Relaxed structures from a DFT study of F on O's site next to a vacancy of Zn in ZnO (P63mc)

They can include metastable forms, forms that only their symmetry keeps from distorting, and reference structures, such as a clean host or a free molecule. Many lattices were held, and may come from another functional. Learned potentials proposed many of the starting structures, and made any amorphous part.

A supercell with the defect (1 F, 69 O and 69 Zn atoms, charge -1), relaxed in r2SCAN:
139
Lattice="0 11.2078 -5.2115 8.0885 -8.4059 -5.2115 -8.0885 -8.4059 -5.2115" pbc="T T T"
O -0.008 -9.353 -13.65
O -0.04 -3.72 -13.634
Zn 1.617 -4.678 -13.143
Zn -0.007 -7.472 -13.033
Zn -1.624 -4.676 -13.011
Zn -3.233 -1.877 -13.016
Zn -0.004 -1.87 -13.017
Zn 3.239 -1.876 -13.046
O -1.624 -10.275 -11.05
O -3.24 -7.483 -11.071
O 1.612 -4.673 -11.114
O 3.237 -1.863 -11.063
O 1.619 0.94 -11.053
O 4.858 0.945 -11.062
O -0.019 -13.064 -11.046
O 1.612 -10.278 -11.046
O -0.016 -7.479 -11.05
O 3.233 -7.476 -11.047
O -1.632 -4.687 -11.037
O -3.231 -1.886 -11.041
O -0.004 -1.869 -11.042
O -4.836 0.915 -11.043
O -1.61 0.932 -11.036
Zn 1.603 -6.526 -10.458
Zn 0.002 -3.755 -10.459
Zn 3.216 -3.744 -10.467
Zn -6.469 1.879 -10.482
Zn 0.013 -14.95 -10.437
Zn 1.624 -12.152 -10.413
Zn -1.64 -12.135 -10.403
Zn -0.009 -9.342 -10.419
Zn -1.643 -6.556 -10.399
Zn -3.252 -3.758 -10.401
Zn -4.847 -0.939 -10.422
Zn -1.625 -0.94 -10.418
Zn 1.617 -0.935 -10.444
Zn 4.85 -0.926 -10.439
Zn -3.242 1.873 -10.426
Zn 0.001 1.875 -10.42
Zn 3.24 1.879 -10.441
Zn 6.485 1.871 -10.42
O -4.731 -6.457 -8.485
O 1.616 -6.527 -8.47
O 4.839 -6.53 -8.452
O -6.467 -3.724 -8.452
O -0.004 -3.746 -8.475
O 3.227 -3.738 -8.481
O 6.456 -3.725 -8.45
O 1.619 -0.942 -8.471
O 4.846 -0.925 -8.466
O 3.237 1.875 -8.47
O -1.611 4.664 -8.451
O 1.621 4.689 -8.451
O -1.617 -12.139 -8.434
O 1.613 -12.141 -8.438
O -3.214 -9.35 -8.443
O 0.007 -9.344 -8.441
O 3.237 -9.338 -8.444
O -1.597 -6.551 -8.433
O -3.227 -3.705 -8.431
O -4.846 -0.934 -8.44
O -1.61 -0.925 -8.443
O -6.478 1.827 -8.442
O -3.23 1.862 -8.438
O 0.01 1.875 -8.434
O 6.463 1.868 -8.449
O -4.826 4.682 -8.443
O 4.853 4.665 -8.449
Zn -1.618 -10.271 -7.804
Zn 1.62 -10.277 -7.819
Zn 4.852 -10.284 -7.824
Zn -4.873 -10.229 -7.818
Zn -3.285 -7.473 -7.822
Zn 0.007 -7.472 -7.823
Zn 3.211 -7.466 -7.832
Zn -4.853 -4.704 -7.81
Zn -1.631 -4.683 -7.837
Zn 1.609 -4.66 -7.828
Zn 4.835 -4.657 -7.824
Zn -6.46 -1.853 -7.813
Zn -3.228 -1.859 -7.808
Zn 0.005 -1.886 -7.841
Zn 3.235 -1.874 -7.834
Zn 6.449 -1.851 -7.813
Zn -4.859 0.94 -7.821
Zn -1.614 0.936 -7.828
Zn 1.638 0.916 -7.846
Zn 4.846 0.941 -7.817
Zn -3.236 3.738 -7.835
Zn 3.23 3.739 -7.826
Zn 0.01 3.757 -7.831
Zn -1.628 6.53 -7.82
Zn 1.622 6.576 -7.828
O 3.234 -7.46 -5.854
O 1.622 -4.655 -5.852
O 0.005 -1.862 -5.876
O 3.247 -1.865 -5.874
O 1.631 0.929 -5.875
O 3.23 3.732 -5.863
O -3.211 -7.475 -5.831
O 0.017 -7.47 -5.838
O 6.456 -7.46 -5.843
O -1.603 -4.662 -5.85
O 4.842 -4.66 -5.848
O -4.846 -4.647 -5.827
O -3.232 -1.856 -5.829
O -1.615 0.935 -5.834
O -3.233 3.731 -5.845
O 0.004 3.744 -5.836
O -1.624 6.532 -5.84
O 1.618 6.538 -5.841
O -0.017 9.318 -5.832
O -6.481 -7.47 -5.589
Zn 0.03 1.858 -5.358
Zn -4.866 -6.551 -5.272
Zn -1.611 -6.529 -5.226
Zn 1.621 -6.516 -5.216
Zn 4.843 -6.519 -5.206
Zn -3.222 -3.736 -5.225
Zn 0.007 -3.711 -5.206
Zn 3.227 -3.706 -5.193
Zn -4.857 -0.937 -5.212
Zn -1.595 -0.946 -5.222
Zn 1.63 -0.919 -5.168
Zn 4.839 -0.928 -5.2
Zn -3.241 1.868 -5.222
Zn 3.225 1.855 -5.154
Zn -1.626 4.67 -5.219
Zn 1.64 4.673 -5.223
Zn -0.001 7.463 -5.207
O 1.614 -1.09 -3.287
F -0.22 2 -3.324
O -0.024 -3.759 -3.236
O -3.235 -3.733 -3.241
O 3.261 -3.748 -3.228
O -1.618 -0.941 -3.244
Zn 0.036 -1.855 -2.603
Zn -1.729 0.859 -2.562
Zn 0.008 3.874 -2.558
